Relaxed surfaces of ThInIr (P-62m)

Miller indices refer to the conventional cell with roughly a = 7.6 Å, c = 4.1 Å. A slab's termination, or an adsorbate's site, needn't be the most stable one. Unless it was free, the lattice is the bulk crystal's, which may come from another functional.

A (11-21) slab (9 In, 9 Ir and 9 Th atoms), relaxed in RPBE with the first 9 atoms held:
27
Lattice="8.7393 0 0 -1.5318 8.604 0 0 0 22.6281" pbc="T T F"
In 1.037 1.238 10.612
Ir 2.838 3.388 10.614
Th 6.136 7.325 11.115
In 5.493 3.953 11.316
In 2.929 6.101 11.316
Th 4.244 0.782 11.765
Th 0.026 4.315 11.765
Ir 7.207 1.649 12.016
Ir 0.36 7.385 12.016
In 6.226 7.433 7.596
Ir 0.703 0.839 8.03
In 3.493 1.629 8.266
In 0.991 3.725 8.266
Th 4.225 5.044 8.511
Th 6.913 1.915 9.003
Th 0.674 7.142 9.003
Ir 7.071 5.058 9.252
Ir 3.74 7.848 9.252
Ir 4.767 5.69 13.454
In 2.969 3.544 13.583
Th 0.864 1.031 13.807
Ir 3.887 0.96 14.436
Th 6.195 3.073 14.401
Ir 0.264 3.995 14.436
In 7.324 6.304 14.395
Th 1.939 6.638 14.401
In 4.922 8.316 14.395

A (11-21) slab (9 In, 9 Ir and 9 Th atoms), relaxed in RPBE with the first 14 atoms held:
27
Lattice="8.7393 0 0 -1.5318 8.604 0 0 0 22.6281" pbc="T T F"
In 6.226 7.433 6.346
Ir 0.703 0.839 6.78
In 3.493 1.629 7.016
In 0.991 3.725 7.016
Th 4.225 5.044 7.261
Th 6.913 1.915 7.753
Th 0.674 7.142 7.753
Ir 7.071 5.058 8.002
Ir 3.74 7.848 8.002
In 1.037 1.238 9.362
Ir 2.838 3.388 9.364
Th 6.136 7.325 9.865
In 5.493 3.953 10.066
In 2.929 6.101 10.066
Th 4.269 0.786 10.399
Th 0.025 4.341 10.399
Ir 7.229 1.661 10.747
Ir 0.368 7.409 10.747
Ir 4.775 5.7 12.198
In 2.974 3.551 12.295
Th 0.88 1.051 12.543
Ir 3.885 0.952 13.096
Th 6.204 3.088 13.125
Ir 0.256 3.992 13.096
In 7.343 6.31 13.107
Th 1.953 6.649 13.125
In 4.925 8.335 13.107

A (11-21) slab (9 In, 9 Ir and 9 Th atoms), relaxed in RPBE with the first 15 atoms held:
27
Lattice="8.7393 0 0 -1.5318 8.604 0 0 0 22.6281" pbc="T T F"
Ir 3.887 0.96 6.942
Ir 0.264 3.995 6.942
Th 6.195 3.073 6.978
In 7.324 6.304 6.983
Th 1.939 6.638 6.978
In 4.922 8.316 6.983
Th 0.864 1.031 7.571
In 2.969 3.544 7.795
Ir 4.767 5.69 7.924
Ir 7.207 1.649 9.362
Ir 0.36 7.385 9.362
Th 4.244 0.782 9.613
Th 0.026 4.315 9.613
In 5.493 3.953 10.062
In 2.929 6.101 10.062
Th 6.115 7.3 10.187
In 1.104 1.318 10.676
Ir 2.896 3.457 10.882
Ir 7.091 5.067 12.106
Ir 3.746 7.87 12.106
Th 6.935 1.909 12.333
Th 0.664 7.162 12.333
Th 4.24 5.062 12.885
In 3.512 1.617 13.126
In 0.976 3.741 13.126
Ir 0.717 0.856 13.267
In 6.244 7.453 13.732

A (11-21) slab with C added as an adsorbate (1 C, 9 In, 9 Ir and 9 Th atoms), relaxed in RPBE with the first 15 atoms held:
28
Lattice="8.7393 0 0 -1.5318 8.604 0 0 0 22.6281" pbc="T T F"
Ir 3.887 0.96 6.942
Ir 0.264 3.995 6.942
Th 6.195 3.073 6.978
In 7.324 6.304 6.983
Th 1.939 6.638 6.978
In 4.922 8.316 6.983
Th 0.864 1.031 7.571
In 2.969 3.544 7.795
Ir 4.767 5.69 7.924
Ir 7.207 1.649 9.362
Ir 0.36 7.385 9.362
Th 4.244 0.782 9.613
Th 0.026 4.315 9.613
In 5.493 3.953 10.062
In 2.929 6.101 10.062
Th 6.155 7.294 10.136
In 1.099 1.284 10.721
Ir 2.879 3.415 10.826
Ir 3.894 8.104 12.016
Ir 7.142 5.009 12.114
Th 6.959 1.945 12.367
Th 0.574 7.101 12.394
C 2.856 6.713 12.882
Th 4.231 4.838 12.979
In 3.462 1.572 13.104
In 0.975 3.715 13.083
Ir 0.671 0.866 13.352
In 6.194 7.417 13.714

A (11-21) slab with C added as an adsorbate (1 C, 9 In, 9 Ir and 9 Th atoms), relaxed in RPBE with the first 14 atoms held:
28
Lattice="8.7393 0 0 -1.5318 8.604 0 0 0 22.6281" pbc="T T F"
In 6.226 7.433 6.346
Ir 0.703 0.839 6.78
In 3.493 1.629 7.016
In 0.991 3.725 7.016
Th 4.225 5.044 7.261
Th 6.913 1.915 7.753
Th 0.674 7.142 7.753
Ir 7.071 5.058 8.002
Ir 3.74 7.848 8.002
In 1.037 1.238 9.362
Ir 2.838 3.388 9.364
Th 6.136 7.325 9.865
In 5.493 3.953 10.066
In 2.929 6.101 10.066
Th 4.244 0.784 10.386
Th 0.049 4.36 10.393
Ir 7.2 1.662 10.67
Ir 0.394 7.378 10.656
Ir 4.882 5.741 12.157
In 2.999 3.637 12.278
Th 0.816 1.117 12.595
In 7.396 6.361 13.005
In 4.936 8.369 13.019
Ir 3.876 0.927 13.111
Th 6.187 3.019 13.193
Th 2.015 6.773 13.189
Ir 0.509 4.37 13.289
C -0.292 2.798 13.928

A (11-21) slab with C added as an adsorbate (1 C, 9 In, 9 Ir and 9 Th atoms), relaxed in RPBE with the first 15 atoms held:
28
Lattice="8.7393 0 0 -1.5318 8.604 0 0 0 22.6281" pbc="T T F"
Ir 3.887 0.96 6.942
Ir 0.264 3.995 6.942
Th 6.195 3.073 6.978
In 7.324 6.304 6.983
Th 1.939 6.638 6.978
In 4.922 8.316 6.983
Th 0.864 1.031 7.571
In 2.969 3.544 7.795
Ir 4.767 5.69 7.924
Ir 7.207 1.649 9.362
Ir 0.36 7.385 9.362
Th 4.244 0.782 9.613
Th 0.026 4.315 9.613
In 5.493 3.953 10.062
In 2.929 6.101 10.062
Th 6.179 7.271 10.146
In 1.054 1.329 10.71
Ir 2.826 3.467 10.878
Ir 7.104 4.982 12.092
C 4.397 0.357 12.158
Th 6.748 1.799 12.307
Th 0.84 7.361 12.339
Ir 4.13 7.453 12.251
In 0.812 3.809 13.035
Th 4.307 4.815 12.959
Ir 0.603 0.893 13.309
In 3.228 1.81 13.52
In 6.463 7.265 13.759

A (11-21) slab with C added as an adsorbate (1 C, 9 In, 9 Ir and 9 Th atoms), relaxed in RPBE with the first 15 atoms held:
28
Lattice="8.7393 0 0 -1.5318 8.604 0 0 0 22.6281" pbc="T T F"
Ir 3.887 0.96 6.942
Ir 0.264 3.995 6.942
Th 6.195 3.073 6.978
In 7.324 6.304 6.983
Th 1.939 6.638 6.978
In 4.922 8.316 6.983
Th 0.864 1.031 7.571
In 2.969 3.544 7.795
Ir 4.767 5.69 7.924
Ir 7.207 1.649 9.362
Ir 0.36 7.385 9.362
Th 4.244 0.782 9.613
Th 0.026 4.315 9.613
In 5.493 3.953 10.062
In 2.929 6.101 10.062
Th 6.107 7.271 10.208
In 1.071 1.243 10.712
Ir 2.817 3.369 10.783
C 1.828 4.905 11.793
Ir 3.737 7.955 12.098
Ir 6.901 5.034 12.206
Th 6.875 1.834 12.331
Th 0.688 6.96 12.332
Th 4.095 5.061 12.923
In 3.41 1.616 13.034
Ir 0.613 0.859 13.308
In 0.694 3.673 13.495
In 6.223 7.401 13.742
